Relaxed structures: P63/mmc Ti2AlC(0001) on I-42d CuGaTe2(103)

8 cells of Ti2AlC(0001) on 1 of CuGaTe2(103), with [11-20] along [010]; the film is strained by +2.3% and −1.7% in the plane and −0.1% along its normal. The learned potential PET-MAD placed the film on the substrate, for up to three pairs of terminations. DFT then relaxed up to 6 Å on each side of the interface, with the rest of the substrate held and the rest of the film rigid, and the same atoms of each slab alone.

The interface (16 Al, 16 C, 14 Cu, 14 Ga, 28 Te and 32 Ti atoms), relaxed in r2SCAN+rVV10:
120
Lattice="6.003 0 0 -3.0015 10.8125 0 0 0 50.4" pbc="T T F"
Te -1.651 6.221 7.538
Te 4.419 2.009 8.375
Ga -0.498 4.366 8.677
Te 1.428 8.632 9.285
Ga 5.609 0.08 9.601
Cu 3.094 6.653 9.725
Te 1.583 4.574 10.251
Cu 3.085 2.483 10.554
Te 1.605 0.454 11.181
Ga 0.019 9.018 11.47
Te -1.593 7 11.912
Ga 0.019 4.947 12.337
Te 4.501 2.816 12.689
Cu 0 0.785 13.16
Te 1.57 9.519 13.576
Cu 3.002 7.441 13.991
Te 1.501 5.42 14.445
Ga 3.002 3.285 14.822
Te 1.432 1.206 15.237
Ga 0 9.941 15.653
Te -1.501 7.805 16.03
Cu 0 5.784 16.484
Te 4.571 3.706 16.899
Cu 0 1.628 17.314
Te 1.501 10.42 17.768
Ga 3.002 8.284 18.145
Te 1.432 6.206 18.561
Ga 3.002 4.128 18.976
Te 1.501 1.992 19.353
Cu 0 10.784 19.807
Te -1.432 8.705 20.222
Cu 0 6.627 20.638
Te 4.502 4.606 21.091
Ga 0 2.471 21.468
Te 4.433 0.393 21.884
Ga 3.002 9.127 22.299
Te 1.501 6.991 22.676
Cu 3.002 4.97 23.13
Te 1.57 2.892 23.545
Cu 3.002 0.814 23.961
Te -1.501 9.606 24.414
Ga 0 7.47 24.792
Te 4.32 5.484 25.254
Ga -0.092 3.414 25.55
Te 4.663 1.156 25.821
Cu -2.632 10.229 26.686
Te 1.449 8.165 27.007
Ga 2.242 1.007 27.079
Cu 2.706 5.931 27.316
Te 1.524 3.649 27.59
Te -1.524 6.071 29.325
Te -2.01 9.829 29.326
Te 4.228 1.32 29.439
Ga 1.427 6.442 29.449
Cu 0.269 8.642 29.377
Cu -0.029 3.647 29.613
Ti -1.462 8.097 31.546
Ti -0.034 10.781 31.544
Ti 5.949 0.01 31.583
Ti 1.473 2.732 31.598
Ti -0.007 5.355 31.607
Ti 2.993 5.413 31.613
Ti 1.494 8.118 31.625
Ti 4.519 2.734 31.66
C -0.002 1.807 32.726
C 2.985 1.782 32.72
C 1.496 4.479 32.735
C 0.006 7.196 32.714
C 3.014 7.195 32.696
C -1.525 9.894 32.711
C 1.478 9.915 32.701
C 4.492 4.518 32.762
Ti 1.493 0.875 33.855
Ti 4.481 0.882 33.875
Ti -0.007 3.604 33.911
Ti 2.989 3.589 33.887
Ti -1.498 6.315 33.875
Ti 1.499 6.293 33.873
Ti -0.017 9.007 33.867
Ti 2.998 8.999 33.858
Al 1.494 2.66 36.135
Al 4.495 2.66 36.135
Al -0.007 5.363 36.135
Al 2.995 5.363 36.135
Al -1.508 8.066 36.135
Al 1.494 8.066 36.135
Al -0.007 10.77 36.135
Al 2.995 10.77 36.135
Ti 1.495 0.869 38.383
Ti 4.497 0.869 38.383
Ti -0.006 3.572 38.383
Ti 2.996 3.572 38.383
Ti -1.506 6.275 38.383
Ti 1.495 6.275 38.383
Ti -0.006 8.978 38.383
Ti 2.996 8.978 38.383
C -0.006 1.773 39.527
C 2.996 1.773 39.527
C 1.495 4.476 39.527
C 4.496 4.476 39.527
C -0.006 7.179 39.527
C 2.996 7.179 39.527
C -1.507 9.882 39.527
C 1.495 9.882 39.527
Ti 1.495 2.678 40.687
Ti 4.497 2.678 40.687
Ti -0.006 5.381 40.687
Ti 2.996 5.381 40.687
Ti -1.506 8.084 40.687
Ti 1.495 8.084 40.687
Ti -0.006 10.787 40.687
Ti 2.996 10.787 40.687
Al 1.499 0.896 42.918
Al 4.501 0.896 42.918
Al -0.002 3.599 42.918
Al 3 3.599 42.918
Al -1.502 6.302 42.918
Al 1.499 6.302 42.918
Al -0.002 9.005 42.918
Al 3 9.005 42.918

The strained slab of P63/mmc Ti2AlC(0001) alone (16 Al, 16 C and 32 Ti atoms), relaxed in r2SCAN+rVV10:
64
Lattice="6.003 0 0 -3.0015 10.8125 0 0 0 25.6" pbc="T T F"
Ti 2.979 0.037 7.137
Ti 5.981 0.036 7.137
Ti 1.478 2.74 7.137
Ti 4.48 2.739 7.137
Ti -0.022 5.443 7.137
Ti 2.979 5.443 7.137
Ti -1.523 8.146 7.137
Ti 1.479 8.146 7.137
C -0.024 1.833 8.251
C 2.977 1.833 8.251
C 1.476 4.536 8.251
C 4.478 4.536 8.251
C -0.025 7.239 8.251
C 2.977 7.239 8.251
C -1.525 9.942 8.251
C 1.476 9.942 8.251
Ti 1.476 0.928 9.423
Ti 4.478 0.928 9.423
Ti -0.025 3.631 9.423
Ti 2.977 3.631 9.423
Ti -1.526 6.334 9.423
Ti 1.476 6.334 9.423
Ti -0.025 9.038 9.423
Ti 2.977 9.038 9.423
Al 1.48 2.7 11.684
Al 4.481 2.7 11.684
Al -0.021 5.403 11.684
Al 2.98 5.403 11.684
Al -1.522 8.106 11.684
Al 1.48 8.106 11.684
Al -0.021 10.809 11.684
Al 2.981 10.809 11.684
Ti 1.481 0.909 13.932
Ti 4.483 0.909 13.932
Ti -0.02 3.612 13.932
Ti 2.982 3.612 13.932
Ti -1.52 6.315 13.932
Ti 1.481 6.315 13.932
Ti -0.02 9.018 13.932
Ti 2.982 9.018 13.932
C -0.02 1.813 15.076
C 2.982 1.813 15.076
C 1.481 4.516 15.076
C 4.482 4.516 15.076
C -0.02 7.219 15.076
C 2.982 7.219 15.076
C -1.521 9.922 15.076
C 1.481 9.922 15.076
Ti 2.982 0.014 16.235
Ti 5.983 0.014 16.235
Ti 1.481 2.717 16.235
Ti 4.483 2.717 16.235
Ti -0.02 5.42 16.235
Ti 2.982 5.42 16.235
Ti -1.52 8.124 16.235
Ti 1.481 8.124 16.235
Al 1.485 0.936 18.466
Al 4.487 0.936 18.466
Al -0.016 3.639 18.466
Al 2.986 3.639 18.466
Al -1.516 6.342 18.466
Al 1.485 6.342 18.466
Al -0.016 9.045 18.466
Al 2.986 9.045 18.466

The interface (16 Al, 16 C, 14 Cu, 14 Ga, 28 Te and 32 Ti atoms), relaxed in r2SCAN+rVV10:
120
Lattice="6.003 0 0 -3.0015 10.8125 0 0 0 50.4" pbc="T T F"
Te 1.122 4.409 7.453
Te 1.323 0.421 8.235
Cu 2.823 5.943 8.199
Cu 2.476 2.634 8.667
Te -1.478 7.041 9.546
Ga -0.434 9.448 9.453
Ga 0.08 4.872 9.772
Te 4.49 2.782 10.197
Cu 0.183 0.795 10.518
Te 1.598 9.581 11.074
Cu 2.935 7.433 11.534
Te 1.489 5.373 11.955
Ga 3.028 3.264 12.32
Te 1.432 1.206 12.746
Ga 0 9.941 13.161
Te -1.501 7.805 13.538
Cu 0 5.784 13.992
Te 4.571 3.706 14.407
Cu 0 1.628 14.823
Te 1.501 10.42 15.276
Ga 3.002 8.284 15.654
Te 1.432 6.206 16.069
Ga 3.002 4.128 16.484
Te 1.501 1.992 16.862
Cu 0 10.784 17.315
Te -1.432 8.705 17.731
Cu 0 6.627 18.146
Te 4.502 4.606 18.6
Ga 0 2.471 18.977
Te 4.433 0.393 19.392
Ga 3.002 9.127 19.808
Te 1.501 6.991 20.185
Cu 3.002 4.97 20.638
Te 1.57 2.892 21.054
Cu 3.002 0.814 21.469
Te -1.501 9.606 21.923
Ga 0 7.47 22.3
Te 4.433 5.392 22.715
Ga 0 3.314 23.131
Te 4.502 1.178 23.508
Cu 3.002 9.97 23.962
Te 1.57 7.891 24.377
Cu 3.024 5.843 24.781
Te 1.547 3.818 25.188
Ga 2.88 1.596 25.536
Te -1.663 10.369 26.066
Ga -0.078 8.333 26.475
Te -1.54 6.196 26.887
Cu -0.012 4.185 27.144
Te 4.637 2.003 27.43
Te 1.582 4.784 29.248
Te 0.577 8.608 29.372
Te 1.258 0.736 29.507
Ga 3.914 6.502 29.469
Cu 4.565 0.478 29.586
Ga 3.783 3.141 29.602
Ti 1.849 7.531 31.584
Ti -1.177 7.563 31.617
Ti 0.281 10.273 31.624
Ti 1.839 2.144 31.696
Ti 4.834 2.103 31.723
Ti 0.258 4.807 31.653
Ti 3.33 4.806 31.652
Ti -2.741 10.278 31.662
C 0.321 6.63 32.7
C -1.206 9.346 32.735
C 1.784 9.319 32.742
C 0.33 1.213 32.835
C 3.308 1.231 32.815
C 1.795 3.949 32.776
C 4.797 3.924 32.818
C 3.318 6.63 32.762
Ti 4.801 0.297 33.945
Ti -1.189 5.745 33.918
Ti 1.81 5.74 33.903
Ti 0.305 8.425 33.901
Ti 3.303 8.426 33.902
Ti 1.811 0.304 33.95
Ti 0.309 3.032 33.951
Ti 3.299 3.038 33.961
Al 1.808 2.091 36.187
Al 4.809 2.091 36.187
Al 0.307 4.794 36.187
Al 3.308 4.794 36.187
Al -1.194 7.497 36.187
Al 1.808 7.497 36.187
Al -2.695 10.2 36.187
Al 0.307 10.2 36.187
Ti 1.809 0.299 38.435
Ti 4.811 0.299 38.435
Ti 0.308 3.002 38.435
Ti 3.31 3.002 38.435
Ti -1.192 5.706 38.435
Ti 1.809 5.706 38.435
Ti 0.308 8.409 38.435
Ti 3.31 8.409 38.435
C 0.308 1.204 39.579
C 3.309 1.204 39.579
C 1.809 3.907 39.579
C 4.81 3.907 39.579
C 0.308 6.61 39.579
C 3.309 6.61 39.579
C -1.193 9.313 39.579
C 1.809 9.313 39.579
Ti 1.809 2.108 40.739
Ti 4.811 2.108 40.739
Ti 0.308 4.811 40.739
Ti 3.31 4.811 40.739
Ti -1.192 7.514 40.739
Ti 1.809 7.514 40.739
Ti -2.693 10.217 40.739
Ti 0.308 10.217 40.739
Al 1.813 0.326 42.97
Al 4.815 0.326 42.97
Al 0.312 3.03 42.97
Al 3.314 3.03 42.97
Al -1.188 5.733 42.97
Al 1.813 5.733 42.97
Al 0.312 8.436 42.97
Al 3.314 8.436 42.97
